Relaxed structures from a DFT study of these cases:
- the reaction O-H* + HfCp(NMe2)3 → O-Hf(NMe2)3* + CpH (HfCp(NMe2)3 = (cyclopentadienyl)tris(dimethylamido)hafnium) on amorphous SiO2 with 4.1 OH per nm²
- the reaction O-H* + HfCp(NMe2)3 → O-Hf(C5H5)(NMe2)2* + HNMe2 (HfCp(NMe2)3 = (cyclopentadienyl)tris(dimethylamido)hafnium) on amorphous SiO2 with 4.1 OH per nm²
- (cyclopentadienyl)tris(dimethylamido)hafnium adsorbed on amorphous SiO2 with 4.1 OH per nm²

They can include metastable forms and reference structures, such as a clean host or a free molecule. Learned potentials proposed many of the starting structures, and made any amorphous part.

A slab (C11H35HfN3O60Si29), relaxed in r2SCAN+rVV10 with the first 34 atoms held:
139
Lattice="12.0481 0 0 -0.1842 12.0409 0 0 0 32.5" pbc="T T F"
H 6.495 8.504 6
H 1.397 2.37 6.221
H 5.891 4.253 6.189
H 11.44 11.547 6.236
O 0.269 11.59 6.618
O 0.771 2.226 6.933
O 8.161 3.645 7.092
H 10.634 4.226 7.212
Si 6.606 3.958 7.436
Si 6.571 8.685 7.449
Si 0.771 0.764 7.654
O 7.192 10.182 7.744
H 2.94 4.14 7.884
Si 9.444 3.98 8.027
O 5.941 2.668 8.148
O 7.549 7.546 8.092
O 5.076 8.57 8.086
O 2.237 0.405 8.21
O 6.488 5.182 8.481
O 9.145 0.083 8.704
O 11.695 0.874 8.784
O 9.067 5.368 8.81
O 3.884 10.753 8.875
O 9.703 2.679 8.951
Si 7.654 6.183 8.968
Si 7.948 10.878 9
Si 3.326 0.06 9.346
Si 10.2 1.178 9.301
Si 4.285 9.267 9.312
O 8.806 9.659 9.647
O 2.968 8.441 9.835
O 6.863 11.426 10.101
O 5.329 9.28 10.562
O 2.308 11.819 10.685
Si 3.003 4.29 9.331
O 2.992 5.885 9.475
O 4.473 1.166 9.665
Si 5.364 2.521 9.67
O 4.374 3.747 9.988
O 1.797 3.568 10.145
O 7.333 6.414 10.541
Si 2.841 7.024 10.579
O 6.528 2.659 10.809
O 10.369 1.095 10.9
Si 9.197 9.473 11.214
O 1.399 6.803 11.289
O 10.701 9.967 11.462
O 11.744 3.262 11.599
O 4.125 7.035 11.586
Si 1.31 3.301 11.67
O 9.003 7.964 11.726
Si 7.118 11.504 11.707
O 9.067 3.19 11.773
Si 10.46 2.345 11.931
Si 4.965 8.401 11.91
O 7.985 0.882 11.969
Si 7.628 2.45 11.986
Si 7.661 7.081 11.972
Si 2.007 0.279 12.137
O 8.188 10.374 12.101
O 1.968 1.912 12.23
O 0.329 11.783 12.336
O 6.41 8 12.478
O 1.732 4.573 12.619
Si 1.173 6.109 12.744
Si 11.476 10.524 12.761
O 5.884 11.394 12.758
O 3.998 9.268 12.868
O 7.931 6.068 13.194
O 11.717 6.117 13.342
O 0.328 9.285 13.271
O 2.742 11.613 13.273
O 10.7 1.772 13.419
O 7.175 2.743 13.515
O 1.982 7.125 13.739
O 10.432 11.124 13.859
Si 3.362 10.276 13.962
Si 10.306 0.577 14.436
H 3.665 4.942 14.447
Si 1.178 8.421 14.354
Si 5.924 11.366 14.411
O 8.71 0.729 14.665
Si 7.488 1.816 14.836
Si 8.162 6.521 14.758
H 7.996 10.737 14.846
H 2.266 3.341 14.862
Si 11.259 6.471 14.898
O 9.721 6.915 14.887
O 2.298 9.462 14.886
O 7.106 10.375 14.933
O 4.544 10.742 14.946
O 6.214 0.82 15.007
H 0.57 2.886 15.003
H 7.217 8.636 15.014
O 7.205 7.697 15.268
C 4.16 5.054 15.401
O 0.112 7.772 15.382
C 1.532 2.91 15.536
H 1.815 1.866 15.734
O 7.794 5.274 15.743
H 4.154 7.255 15.676
O 11.144 0.661 15.81
O 11.425 5.215 15.868
H 4.63 2.949 15.984
H 7.867 3.676 15.981
C 4.423 6.278 16.045
O 7.777 2.705 16.125
C 4.672 4.006 16.207
H 0.249 4.831 16.17
H 11.116 1.473 16.323
H 6.983 5.441 16.253
N 1.435 3.676 16.775
H 11.501 3.107 17.3
C 5.099 6 17.259
C 5.262 4.588 17.356
H 1.741 8.806 17.504
Hf 2.851 4.991 17.619
H 3.431 8.291 17.612
C 0.487 3.014 17.672
H 0.73 1.948 17.78
H 5.429 6.729 17.985
H -0.042 7.251 18.007
N 2.025 6.788 18.054
C 2.445 8.172 18.059
H 5.747 4.053 18.159
H 0.333 5.638 18.611
C 0.679 6.676 18.601
H 3.357 2.333 18.651
H 0.506 3.458 18.668
H 2.488 8.564 19.086
N 2.947 4.22 19.494
C 3.324 2.827 19.629
H 0.64 7.044 19.636
H 4.313 2.708 20.095
H 2.601 2.274 20.246
H 2.643 5.939 20.649
C 2.914 4.89 20.775
H 3.89 4.848 21.282
H 2.181 4.424 21.451

A slab (C11H35HfN3O60Si29), relaxed in r2SCAN+rVV10 with the first 34 atoms held:
139
Lattice="12.0481 0 0 -0.1842 12.0409 0 0 0 32.5" pbc="T T F"
H 6.495 8.504 6
H 1.397 2.37 6.221
H 5.891 4.253 6.189
H 11.44 11.547 6.236
O 0.269 11.59 6.618
O 0.771 2.226 6.933
O 8.161 3.645 7.092
H 10.634 4.226 7.212
Si 6.606 3.958 7.436
Si 6.571 8.685 7.449
Si 0.771 0.764 7.654
O 7.192 10.182 7.744
H 2.94 4.14 7.884
Si 9.444 3.98 8.027
O 5.941 2.668 8.148
O 7.549 7.546 8.092
O 5.076 8.57 8.086
O 2.237 0.405 8.21
O 6.488 5.182 8.481
O 9.145 0.083 8.704
O 11.695 0.874 8.784
O 9.067 5.368 8.81
O 3.884 10.753 8.875
O 9.703 2.679 8.951
Si 7.654 6.183 8.968
Si 7.948 10.878 9
Si 3.326 0.06 9.346
Si 10.2 1.178 9.301
Si 4.285 9.267 9.312
O 8.806 9.659 9.647
O 2.968 8.441 9.835
O 6.863 11.426 10.101
O 5.329 9.28 10.562
O 2.308 11.819 10.685
Si 3.019 4.299 9.326
O 3.048 5.896 9.443
O 4.474 1.16 9.661
Si 5.366 2.512 9.667
O 4.379 3.737 9.995
O 1.797 3.614 10.144
O 7.316 6.418 10.535
Si 2.86 7.015 10.561
O 6.536 2.618 10.797
O 10.354 1.103 10.904
O 1.415 6.767 11.245
Si 9.189 9.466 11.216
O 10.671 10.003 11.494
O 11.725 3.282 11.554
O 4.139 7.028 11.575
Si 1.292 3.326 11.658
O 8.995 7.954 11.709
Si 7.107 11.495 11.704
O 9.041 3.18 11.797
Si 10.454 2.365 11.926
Si 4.968 8.397 11.91
O 7.976 0.861 12.029
Si 7.607 2.432 12.003
Si 7.66 7.066 11.972
Si 1.999 0.285 12.133
O 8.165 10.352 12.107
O 1.944 1.92 12.19
O 0.325 11.789 12.377
O 6.408 7.984 12.502
O 1.7 4.577 12.637
Si 1.171 6.131 12.726
O 5.866 11.352 12.735
O 3.981 9.264 12.848
Si 11.417 10.572 12.806
O 7.947 6.024 13.161
O 11.72 6.192 13.302
O 2.76 11.635 13.266
O 10.737 1.82 13.416
O 0.226 9.327 13.361
O 7.08 2.75 13.499
O 1.983 7.196 13.671
Si 3.364 10.28 13.945
O 10.348 11.214 13.876
H 4.151 5.768 14.027
Si 1.161 8.441 14.353
H 7.975 10.333 14.405
Si 5.952 11.29 14.384
Si 10.278 0.689 14.467
H 2.607 2.426 14.482
H 4.13 4.061 14.501
Si 8.347 6.392 14.716
O 9.746 7.221 14.678
O 8.73 0.984 14.795
C 4.394 5.066 14.832
Si 7.36 1.881 14.868
Si 11.218 6.534 14.857
O 2.273 9.504 14.87
O 7.127 10.27 14.862
O 4.564 10.687 14.935
O 6.216 0.739 14.986
H 5.48 5.097 14.983
H 7.044 8.179 15.164
H 1.042 2.147 15.299
H 1.76 3.756 15.262
C 1.997 2.682 15.353
O 7.185 7.26 15.431
O 0.178 7.74 15.424
O 8.589 5.029 15.568
H 3.712 7.489 15.684
O 11.178 0.845 15.814
H 9.583 4.94 15.766
O 11.171 5.263 15.78
H 3.712 0.703 15.872
H 7.715 3.709 16.028
N 3.69 5.415 16.058
H 11.446 0.031 16.243
O 7.277 2.831 16.151
C 4.009 6.777 16.463
N 2.709 2.394 16.596
H 5.083 6.91 16.639
H 2.17 0.362 16.67
C 3.064 1.002 16.7
H 0.271 4.949 16.832
Hf 2.917 4.173 17.445
H 3.468 7.058 17.373
H 3.596 0.804 17.63
H -0.003 2.81 17.732
N 0.762 4.773 17.766
H 1.135 6.835 17.998
H 5.381 2.423 18.224
H 5.771 5.059 18.259
C 11.979 3.701 18.356
H 10.934 4.023 18.39
C 0.564 6.046 18.488
H 11.556 6.328 18.457
C 4.76 3.136 18.747
C 4.969 4.537 18.759
H 0.268 3.463 19.366
C 3.596 2.859 19.506
C 3.92 5.125 19.505
H 0.883 5.953 19.527
H 3.161 1.885 19.671
H 3.792 6.18 19.698
C 3.072 4.084 19.966
H 2.193 4.209 20.579

A slab (C11H35HfN3O60Si29), relaxed in r2SCAN+rVV10 with the first 34 atoms held:
139
Lattice="12.0481 0 0 -0.1842 12.0409 0 0 0 32.5" pbc="T T F"
H 6.495 8.504 6
H 1.397 2.37 6.221
H 5.891 4.253 6.189
H 11.44 11.547 6.236
O 0.269 11.59 6.618
O 0.771 2.226 6.933
O 8.161 3.645 7.092
H 10.634 4.226 7.212
Si 6.606 3.958 7.436
Si 6.571 8.685 7.449
Si 0.771 0.764 7.654
O 7.192 10.182 7.744
H 2.94 4.14 7.884
Si 9.444 3.98 8.027
O 5.941 2.668 8.148
O 7.549 7.546 8.092
O 5.076 8.57 8.086
O 2.237 0.405 8.21
O 6.488 5.182 8.481
O 9.145 0.083 8.704
O 11.695 0.874 8.784
O 9.067 5.368 8.81
O 3.884 10.753 8.875
O 9.703 2.679 8.951
Si 7.654 6.183 8.968
Si 7.948 10.878 9
Si 3.326 0.06 9.346
Si 10.2 1.178 9.301
Si 4.285 9.267 9.312
O 8.806 9.659 9.647
O 2.968 8.441 9.835
O 6.863 11.426 10.101
O 5.329 9.28 10.562
O 2.308 11.819 10.685
Si 3.006 4.296 9.329
O 2.996 5.89 9.474
O 4.472 1.165 9.663
Si 5.364 2.519 9.675
O 4.373 3.746 9.989
O 1.788 3.591 10.139
O 7.314 6.415 10.535
Si 2.839 7.026 10.58
O 6.511 2.64 10.836
O 10.348 1.086 10.9
Si 9.194 9.468 11.214
O 1.391 6.81 11.283
O 11.705 3.276 11.544
O 10.69 9.967 11.489
Si 1.27 3.312 11.648
O 4.121 7.035 11.588
O 8.991 7.956 11.709
Si 7.112 11.494 11.707
O 9.042 3.181 11.776
Si 10.441 2.348 11.919
Si 4.956 8.406 11.912
O 7.969 0.869 12.013
Si 7.611 2.437 12.021
Si 7.647 7.082 11.964
Si 1.998 0.283 12.131
O 8.188 10.368 12.104
O 1.914 1.914 12.194
O 0.326 11.774 12.336
O 6.4 7.999 12.489
O 1.651 4.58 12.622
Si 1.148 6.131 12.741
O 5.878 11.348 12.746
O 3.971 9.275 12.848
Si 11.46 10.539 12.784
O 7.927 6.056 13.174
O 0.297 9.292 13.303
O 2.741 11.629 13.272
O 10.72 1.792 13.403
O 11.692 6.165 13.358
H 4.697 2.62 13.492
O 7.188 2.74 13.556
O 1.968 7.146 13.729
O 10.437 11.167 13.89
H 3.086 3.174 13.951
Si 3.366 10.289 13.955
H 5.79 4.816 14.205
C 4.009 2.734 14.343
H 4.104 5.332 14.29
Si 1.19 8.446 14.363
Si 5.958 11.298 14.399
Si 10.328 0.631 14.461
H 8.017 10.459 14.642
H 3.783 1.736 14.725
Si 8.221 6.499 14.727
O 9.68 7.237 14.727
O 8.757 0.814 14.756
Si 11.167 6.643 14.848
Si 7.461 1.817 14.893
C 4.92 4.875 14.875
O 2.301 9.487 14.888
O 7.108 10.25 14.886
O 4.562 10.711 14.936
O 6.265 0.736 15.004
H 7.024 8.386 15.128
H 2.16 5.076 15.275
N 4.57 3.565 15.389
O 7.088 7.443 15.353
O 0.14 7.792 15.414
O 8.33 5.165 15.649
H 5.174 5.572 15.679
O 11.229 0.772 15.8
H 1.082 2.666 15.778
H 9.242 4.995 15.947
O 11.049 5.382 15.865
H 7.634 3.658 16.097
H 11.857 4.919 16.15
O 7.647 2.689 16.217
C 1.933 4.675 16.251
H 10.985 1.46 16.424
C 1.365 3.401 16.519
H 1.839 0.727 16.841
H 2.89 11.508 16.794
Hf 3.813 3.34 17.276
C 2.705 0.326 17.368
H 6.393 5.272 17.416
N 3.745 1.318 17.533
C 2.23 5.294 17.488
H 5.092 11.905 17.474
H 2.68 6.268 17.619
C 1.32 3.24 17.928
C 4.936 0.698 18.102
H 5.758 1.413 18.172
H 2.175 11.97 18.338
C 6.306 4.924 18.446
H 0.968 2.366 18.456
C 1.846 4.406 18.522
N 5.194 4.017 18.601
H 7.258 4.438 18.709
H 4.74 0.293 19.108
H 6.202 5.811 19.089
H 1.95 4.589 19.582
C 5.031 3.601 19.98
H 4.186 2.912 20.087
H 5.924 3.072 20.347
H 4.854 4.456 20.65

A slab (C11H35HfN3O60Si29), relaxed in r2SCAN+rVV10 with the first 34 atoms held:
139
Lattice="12.0481 0 0 -0.1842 12.0409 0 0 0 32.5" pbc="T T F"
H 6.495 8.504 6
H 1.397 2.37 6.221
H 5.891 4.253 6.189
H 11.44 11.547 6.236
O 0.269 11.59 6.618
O 0.771 2.226 6.933
O 8.161 3.645 7.092
H 10.634 4.226 7.212
Si 6.606 3.958 7.436
Si 6.571 8.685 7.449
Si 0.771 0.764 7.654
O 7.192 10.182 7.744
H 2.94 4.14 7.884
Si 9.444 3.98 8.027
O 5.941 2.668 8.148
O 7.549 7.546 8.092
O 5.076 8.57 8.086
O 2.237 0.405 8.21
O 6.488 5.182 8.481
O 9.145 0.083 8.704
O 11.695 0.874 8.784
O 9.067 5.368 8.81
O 3.884 10.753 8.875
O 9.703 2.679 8.951
Si 7.654 6.183 8.968
Si 7.948 10.878 9
Si 3.326 0.06 9.346
Si 10.2 1.178 9.301
Si 4.285 9.267 9.312
O 8.806 9.659 9.647
O 2.968 8.441 9.835
O 6.863 11.426 10.101
O 5.329 9.28 10.562
O 2.308 11.819 10.685
Si 2.971 4.291 9.343
O 2.915 5.883 9.497
O 4.46 1.17 9.649
Si 5.341 2.523 9.661
O 4.357 3.755 9.977
O 1.777 3.578 10.188
O 7.257 6.422 10.507
Si 2.872 7.032 10.602
O 6.486 2.606 10.816
O 10.338 1.103 10.912
Si 9.208 9.433 11.232
O 1.487 6.903 11.415
O 11.629 3.342 11.536
O 4.206 6.989 11.537
Si 1.201 3.329 11.685
O 8.965 7.906 11.693
O 10.693 9.869 11.677
Si 7.103 11.466 11.706
O 8.96 3.177 11.798
Si 10.385 2.387 11.908
Si 7.602 7.06 11.933
Si 4.98 8.387 11.881
Si 7.535 2.415 12.034
O 7.928 0.848 12.077
O 8.19 10.347 12.096
Si 1.978 0.241 12.153
O 1.729 1.868 12.216
O 6.424 8.04 12.489
O 0.447 11.489 12.569
O 1.574 4.595 12.676
O 3.956 9.252 12.732
O 5.857 11.26 12.71
Si 1.107 6.182 12.814
O 7.723 5.939 13.087
O 11.542 6.211 13.065
Si 11.352 10.451 13.056
O 2.938 11.768 13.181
O 10.672 1.912 13.429
O 7.008 2.74 13.531
Si 3.32 10.296 13.78
O 10.246 11.331 13.898
O 1.728 7.108 13.995
O 11.769 9.196 14
H 10.921 4.068 14.401
O 2.061 9.592 14.39
H 7.947 10.314 14.443
Si 5.89 11.188 14.357
Si 10.222 0.779 14.508
Si 10.866 6.317 14.541
Si 7.948 6.372 14.649
O 9.433 7.047 14.613
Si 0.968 8.394 14.805
O 6.175 0.634 14.94
O 8.697 1.108 14.9
Si 7.235 1.845 14.895
O 7.082 10.189 14.855
O 4.499 10.56 14.87
O 10.615 4.75 15.011
H 6.84 8.299 15.063
O 6.848 7.351 15.278
O 11.842 7.171 15.521
H 8.889 4.675 15.593
O 8 5.077 15.632
O 11.181 0.858 15.817
H 9.712 9.203 15.96
H 7.168 3.684 16.113
O 7.006 2.727 16.208
H 3.446 8.437 16.281
H 11.029 1.576 16.436
H 0.752 10.714 16.462
H 0.221 4.17 16.595
H 2.578 6.931 16.605
N 1.345 8.674 16.598
H 2.499 10.469 16.596
C 2.641 7.986 16.871
C 1.526 10.109 16.934
C 9.777 8.989 17.015
H 1.259 5.45 17.224
H 8.608 7.103 17.229
H 10.006 3.923 17.509
C 0.419 4.792 17.477
C 9.214 7.874 17.674
Hf 11.699 7.543 17.793
H 11.012 10.671 17.782
N 11.294 5.551 17.875
H 2.883 8.066 17.93
C 10.489 9.748 17.976
H 1.475 10.247 18.012
H 0.775 4.137 18.284
C 10.233 4.669 18.288
H 9.316 5.218 18.493
C 9.582 7.941 19.04
H 10.506 4.107 19.195
C 10.361 9.104 19.227
N 0.883 7.513 19.46
H 1.025 9.608 19.712
H 9.321 7.229 19.808
H 0.742 5.453 19.874
C 1.403 8.681 20.141
H 2.504 8.73 20.115
H 2.349 6.144 20.169
C 1.266 6.339 20.222
H 10.792 9.428 20.16
H 1.116 8.678 21.204
H 1.022 6.47 21.288

A slab (C11H35HfN3O60Si29), relaxed in r2SCAN+rVV10 with the first 34 atoms held:
139
Lattice="12.0481 0 0 -0.1842 12.0409 0 0 0 32.5" pbc="T T F"
H 6.495 8.504 6
H 1.397 2.37 6.221
H 5.891 4.253 6.189
H 11.44 11.547 6.236
O 0.269 11.59 6.618
O 0.771 2.226 6.933
O 8.161 3.645 7.092
H 10.634 4.226 7.212
Si 6.606 3.958 7.436
Si 6.571 8.685 7.449
Si 0.771 0.764 7.654
O 7.192 10.182 7.744
H 2.94 4.14 7.884
Si 9.444 3.98 8.027
O 5.941 2.668 8.148
O 7.549 7.546 8.092
O 5.076 8.57 8.086
O 2.237 0.405 8.21
O 6.488 5.182 8.481
O 9.145 0.083 8.704
O 11.695 0.874 8.784
O 9.067 5.368 8.81
O 3.884 10.753 8.875
O 9.703 2.679 8.951
Si 7.654 6.183 8.968
Si 7.948 10.878 9
Si 3.326 0.06 9.346
Si 10.2 1.178 9.301
Si 4.285 9.267 9.312
O 8.806 9.659 9.647
O 2.968 8.441 9.835
O 6.863 11.426 10.101
O 5.329 9.28 10.562
O 2.308 11.819 10.685
Si 3.008 4.288 9.33
O 3 5.884 9.469
O 4.473 1.163 9.662
Si 5.367 2.515 9.671
O 4.378 3.743 9.991
O 1.796 3.573 10.143
O 7.319 6.415 10.537
Si 2.844 7.022 10.572
O 6.53 2.631 10.812
O 10.358 1.094 10.902
Si 9.199 9.464 11.211
O 1.394 6.806 11.27
O 10.696 9.972 11.465
O 11.733 3.266 11.588
O 4.127 7.03 11.58
Si 1.301 3.308 11.666
O 8.998 7.953 11.713
Si 7.114 11.49 11.705
O 9.052 3.176 11.792
Si 10.454 2.345 11.934
Si 4.963 8.398 11.91
O 7.973 0.863 12.02
Si 7.614 2.434 12.01
Si 7.655 7.074 11.969
Si 2.009 0.284 12.139
O 8.186 10.36 12.1
O 1.96 1.919 12.227
O 0.331 11.789 12.357
O 6.406 7.991 12.491
O 1.716 4.588 12.61
Si 1.172 6.129 12.732
O 5.878 11.338 12.74
O 3.979 9.264 12.85
Si 11.446 10.55 12.772
O 7.935 6.041 13.173
O 11.723 6.14 13.35
O 0.287 9.311 13.302
O 2.762 11.628 13.269
O 10.715 1.782 13.42
O 7.134 2.745 13.525
O 1.979 7.166 13.707
O 10.365 11.16 13.835
Si 3.375 10.284 13.951
Si 1.186 8.454 14.347
Si 5.955 11.291 14.392
Si 10.296 0.611 14.458
H 3.451 5.118 14.514
H 8.017 10.426 14.555
Si 8.27 6.461 14.725
O 9.725 7.196 14.714
O 8.738 0.879 14.779
Si 7.411 1.837 14.871
H 2.007 3.596 14.884
Si 11.213 6.599 14.855
O 2.299 9.492 14.879
O 7.123 10.266 14.88
O 4.57 10.69 14.942
O 6.223 0.743 14.978
H 0.355 2.999 15.016
H 7.064 8.34 15.124
O 7.155 7.409 15.378
O 0.152 7.793 15.4
C 3.936 5.238 15.47
C 1.303 3.119 15.559
O 8.418 5.115 15.633
O 11.211 0.624 15.787
H 1.677 2.112 15.787
H 3.905 7.439 15.751
H 9.341 4.977 15.923
O 11.167 5.354 15.87
H 7.631 3.696 16.047
H 4.442 3.141 16.05
C 4.186 6.464 16.117
O 7.425 2.746 16.181
H -0.014 4.901 16.232
C 4.467 4.198 16.275
H 11.209 1.401 16.352
N 1.119 3.913 16.776
H 11.261 3.109 17.271
C 4.869 6.191 17.325
C 5.055 4.79 17.418
H 1.534 8.967 17.539
C 0.237 3.174 17.681
Hf 2.627 5.165 17.664
H 3.229 8.477 17.699
H 0.606 2.154 17.856
H 5.206 6.924 18.043
H 11.806 7.38 18.047
N 1.834 6.964 18.131
C 2.234 8.353 18.123
H 5.555 4.263 18.216
H 3.18 2.492 18.589
H 0.157 3.661 18.653
H 0.162 5.788 18.693
C 0.484 6.835 18.663
H 2.245 8.762 19.144
N 2.696 4.326 19.51
C 3.105 2.937 19.588
H 0.421 7.221 19.69
H 4.086 2.821 20.074
H 2.381 2.336 20.157
H 2.33 5.982 20.734
C 2.618 4.934 20.818
H 3.583 4.889 21.347
H 1.88 4.423 21.454

A slab (C11H35HfN3O60Si29), relaxed in r2SCAN+rVV10 with the first 34 atoms held:
139
Lattice="12.0481 0 0 -0.1842 12.0409 0 0 0 32.5" pbc="T T F"
H 6.495 8.504 6
H 1.397 2.37 6.221
H 5.891 4.253 6.189
H 11.44 11.547 6.236
O 0.269 11.59 6.618
O 0.771 2.226 6.933
O 8.161 3.645 7.092
H 10.634 4.226 7.212
Si 6.606 3.958 7.436
Si 6.571 8.685 7.449
Si 0.771 0.764 7.654
O 7.192 10.182 7.744
H 2.94 4.14 7.884
Si 9.444 3.98 8.027
O 5.941 2.668 8.148
O 7.549 7.546 8.092
O 5.076 8.57 8.086
O 2.237 0.405 8.21
O 6.488 5.182 8.481
O 9.145 0.083 8.704
O 11.695 0.874 8.784
O 9.067 5.368 8.81
O 3.884 10.753 8.875
O 9.703 2.679 8.951
Si 7.654 6.183 8.968
Si 7.948 10.878 9
Si 3.326 0.06 9.346
Si 10.2 1.178 9.301
Si 4.285 9.267 9.312
O 8.806 9.659 9.647
O 2.968 8.441 9.835
O 6.863 11.426 10.101
O 5.329 9.28 10.562
O 2.308 11.819 10.685
Si 3.013 4.295 9.329
O 3.006 5.891 9.461
O 4.472 1.165 9.661
Si 5.366 2.516 9.673
O 4.382 3.748 9.988
O 1.801 3.593 10.149
O 7.313 6.42 10.533
Si 2.849 7.02 10.572
O 6.522 2.627 10.824
O 10.351 1.094 10.902
Si 9.198 9.47 11.213
O 1.404 6.794 11.28
O 11.721 3.28 11.546
O 10.688 9.984 11.494
O 4.132 7.026 11.577
Si 1.289 3.311 11.662
O 8.996 7.957 11.71
Si 7.112 11.491 11.704
O 9.041 3.18 11.786
Si 10.45 2.36 11.917
Si 4.956 8.401 11.909
O 7.972 0.861 12.025
Si 7.609 2.431 12.019
Si 7.647 7.085 11.961
Si 2.011 0.283 12.14
O 8.185 10.362 12.103
O 1.938 1.914 12.207
O 0.338 11.774 12.367
O 6.402 8.001 12.491
O 1.679 4.574 12.636
Si 1.171 6.123 12.743
O 5.874 11.33 12.734
O 3.957 9.26 12.838
Si 11.44 10.557 12.802
O 7.927 6.049 13.163
O 11.709 6.153 13.347
O 0.249 9.298 13.343
O 2.767 11.631 13.272
O 10.733 1.816 13.403
O 7.146 2.733 13.543
O 1.967 7.164 13.72
O 10.391 11.194 13.884
H 4.371 2.558 14.047
Si 3.371 10.279 13.951
H 5.335 4.783 14.17
Si 1.181 8.449 14.366
Si 5.966 11.269 14.385
Si 10.329 0.675 14.466
H 3.687 5.34 14.459
H 8.028 10.411 14.52
H 2.754 3.042 14.579
Si 8.233 6.475 14.714
O 9.694 7.209 14.723
O 8.766 0.879 14.795
Si 11.184 6.623 14.833
Si 7.424 1.821 14.888
C 3.755 2.762 14.938
O 2.287 9.499 14.883
O 7.14 10.24 14.857
O 4.582 10.664 14.928
O 6.257 0.708 14.987
C 4.598 4.988 14.965
H 7.038 8.361 15.136
O 7.111 7.419 15.361
O 0.149 7.766 15.422
H 3.665 1.822 15.49
O 8.343 5.13 15.624
H 4.975 5.807 15.575
O 11.283 0.934 15.748
N 4.336 3.81 15.762
O 11.061 5.35 15.838
H 9.251 4.953 15.924
H 7.581 3.689 16.039
H 11.83 4.858 16.143
O 7.449 2.732 16.198
H 1.83 4.31 16.361
H 11.23 0.343 16.5
H 0.587 3.185 16.984
H 6.492 5.823 17.23
H 4.118 11.628 17.157
C 1.393 3.886 17.272
H 2.98 0.711 17.525
H 6.564 0.127 17.833
Hf 4.44 3.364 17.756
H 0.926 4.708 17.849
C 3.932 0.318 17.888
N 2.413 3.215 18.035
N 4.89 1.39 18.1
C 6.009 5.365 18.078
H 4.092 6.491 18.216
C 6.14 0.83 18.569
C 4.751 5.729 18.608
H 6.885 1.605 18.74
H 7.474 3.817 18.71
H 3.553 11.809 18.823
C 6.531 4.317 18.869
H 1.085 1.923 19.053
C 1.871 2.667 19.259
H 6.004 0.265 19.505
C 4.492 4.903 19.729
H 2.653 2.163 19.834
H 1.421 3.441 19.902
C 5.594 4.029 19.89
H 3.605 4.927 20.343
H 5.695 3.266 20.647

A slab (H12O60Si29), relaxed in r2SCAN+rVV10 with the first 34 atoms held:
101
Lattice="12.0481 0 0 -0.1842 12.0409 0 0 0 32.5" pbc="T T F"
H 6.495 8.504 6
H 1.397 2.37 6.221
H 5.891 4.253 6.189
H 11.44 11.547 6.236
O 0.269 11.59 6.618
O 0.771 2.226 6.933
O 8.161 3.645 7.092
H 10.634 4.226 7.212
Si 6.606 3.958 7.436
Si 6.571 8.685 7.449
Si 0.771 0.764 7.654
O 7.192 10.182 7.744
H 2.94 4.14 7.884
Si 9.444 3.98 8.027
O 5.941 2.668 8.148
O 7.549 7.546 8.092
O 5.076 8.57 8.086
O 2.237 0.405 8.21
O 6.488 5.182 8.481
O 9.145 0.083 8.704
O 11.695 0.874 8.784
O 9.067 5.368 8.81
O 3.884 10.753 8.875
O 9.703 2.679 8.951
Si 7.654 6.183 8.968
Si 7.948 10.878 9
Si 3.326 0.06 9.346
Si 10.2 1.178 9.301
Si 4.285 9.267 9.312
O 8.806 9.659 9.647
O 2.968 8.441 9.835
O 6.863 11.426 10.101
O 5.329 9.28 10.562
O 2.308 11.819 10.685
Si 3.013 4.294 9.331
O 3.009 5.891 9.46
O 4.471 1.164 9.66
Si 5.366 2.515 9.67
O 4.383 3.747 9.988
O 1.805 3.597 10.161
O 7.32 6.419 10.535
Si 2.852 7.02 10.572
O 6.531 2.625 10.807
O 10.349 1.09 10.902
Si 9.2 9.471 11.213
O 1.41 6.787 11.283
O 10.69 9.986 11.491
O 11.729 3.267 11.561
O 4.137 7.028 11.576
Si 1.297 3.309 11.675
O 9 7.958 11.714
Si 7.109 11.489 11.705
O 9.046 3.175 11.783
Si 10.452 2.351 11.923
Si 4.96 8.402 11.91
O 7.96 0.862 12.041
Si 7.608 2.436 12.01
Si 7.653 7.084 11.964
Si 2.015 0.282 12.143
O 8.187 10.364 12.101
O 1.953 1.915 12.221
O 0.339 11.78 12.369
O 6.407 8 12.49
O 1.685 4.571 12.654
Si 1.179 6.122 12.749
O 5.869 11.315 12.728
O 3.964 9.257 12.846
Si 11.435 10.566 12.801
O 7.933 6.048 13.167
O 0.241 9.307 13.35
O 2.772 11.625 13.268
O 10.723 1.806 13.411
O 11.713 6.152 13.354
O 7.125 2.765 13.519
O 1.968 7.167 13.726
O 10.372 11.209 13.865
Si 3.376 10.279 13.956
Si 1.182 8.459 14.366
Si 5.958 11.278 14.38
Si 10.295 0.668 14.477
H 8.029 10.429 14.535
Si 8.236 6.465 14.722
O 9.702 7.188 14.74
O 8.745 0.95 14.817
Si 11.198 6.628 14.838
O 6.225 0.732 14.945
Si 7.378 1.858 14.869
O 2.289 9.503 14.883
O 7.139 10.267 14.868
O 4.58 10.672 14.938
H 7.032 8.344 15.137
O 7.113 7.405 15.366
O 0.157 7.772 15.427
O 8.357 5.112 15.622
O 11.216 0.744 15.804
O 11.133 5.354 15.862
H 9.249 4.964 15.971
H 7.538 3.709 16.054
O 7.316 2.765 16.18
H 11.941 5.038 16.27
H 10.939 1.323 16.516
